Relaxed structures from a DFT study of the aqueous cleavage of the Zn-O bond of Zn(OH)(H2O)2-OZn(OH)(H2O)2 (a cluster model of an oxide of In, Ga, Zn or Sn, such as IGZO or ITO) by HO2⁻ (keeping its O-O bond); 3 further explicit waters

They can include metastable forms and fragments. Learned potentials proposed many of the starting structures.

The reactants' complex (17 H, 12 O and 2 Zn atoms, charge -1, singlet), relaxed in B3LYP-D4 in a continuum of water:
31
pbc="F F F"
O 2.055 -0.013 -0.943
Zn 0.198 0.298 -1.437
O -0.389 0.973 -3.158
O -0.83 -1.56 -1.349
O -0.686 1.154 0.136
Zn -0.991 -0.142 1.689
O -2.196 -1.414 0.855
O -1.046 0.95 3.297
O 0.788 -1.151 2.016
O 0.804 2.598 2.584
O 0.207 3.262 1.444
O 2.625 0.75 1.559
O -1.969 -1.032 -3.813
O 1.59 -2.54 -0.197
H 2.667 0.181 -1.666
H 0.355 1.107 -3.763
H 0.044 1.997 2.936
H -1.403 -1.571 -2.151
H -1.433 -1.576 -0.526
H -1.56 1.466 -0.145
H -2.881 -0.705 -3.827
H -1.901 1.389 3.408
H 1.01 -1.773 1.274
H 1.529 -0.483 1.98
H -0.082 2.487 0.865
H 2.033 1.483 1.844
H -2.247 -2.247 1.346
H -1.394 -0.216 -3.666
H 2.446 0.59 0.59
H 0.738 -2.612 -0.668
H 1.92 -1.651 -0.514

The products' complex (17 H, 12 O and 2 Zn atoms, charge -1, singlet), relaxed in B3LYP-D4 in a continuum of water:
31
pbc="F F F"
O 3.959 0.645 0.533
Zn 2.076 0.398 0.364
O 1.648 -1.53 -0.108
O 0.942 0.698 2.024
O 1.119 1.507 -1.05
Zn -1.71 -0.474 -0.03
O -1.452 1.093 1.154
O -0.756 -2 0.769
O -3.446 -0.607 -0.936
O -1.757 0.41 -2.732
O -0.739 -0.092 -1.812
O 1.041 -1.765 -2.754
O -0.487 3.324 0.162
O 0.339 -1.703 3.154
H 4.171 1.578 0.679
H 0.72 -1.777 0.234
H 1.586 -1.658 -1.089
H -0.021 0.894 1.736
H 0.858 -0.148 2.537
H -2.12 1.15 1.852
H 0.638 2.274 -0.641
H -1.103 -2.858 0.488
H -4.092 -0.002 -0.544
H -2.583 0.116 -2.248
H 0.365 0.936 -1.439
H 1.618 -1.277 -3.36
H 0.301 -1.124 -2.517
H -1.1 3.711 -0.48
H -0.969 2.528 0.549
H -0.116 -1.916 2.284
H 1.073 -2.332 3.219

An intermediate (17 H, 12 O and 2 Zn atoms, charge -1, singlet), relaxed in B3LYP-D4 in a continuum of water:
31
pbc="F F F"
O -2.593 0.749 0.185
Zn -1.056 0.865 1.376
O -0.935 1.178 3.273
O -0.007 2.352 0.314
O 0.073 -0.75 0.936
Zn 0.808 -0.613 -0.929
O 0.196 -2.409 -1.721
O 2.706 -0.261 -0.772
O -1.155 -3.087 0.555
O -1.508 0.681 -2.168
O -0.092 0.895 -1.874
O 2.589 1.752 0.907
O -1.6 -1.615 -3.531
O 1.759 0.943 3.491
H -3.099 -0.058 0.356
H -1.279 2.05 3.512
H 3.337 2.355 0.791
H 0.95 2.282 0.563
H -0.041 1.948 -0.61
H -0.444 -2.223 -2.465
H 0.79 -0.831 1.582
H 3.095 -0.015 -1.624
H -0.345 -2.832 -1.006
H -0.781 -2.204 0.833
H 0.772 1.068 3.447
H 2.717 1.001 0.237
H -1.959 0.676 -1.248
H -1.249 -1.443 -4.419
H -1.624 -0.726 -3.078
H 2.083 1.221 2.609
H -2.111 -2.948 0.479
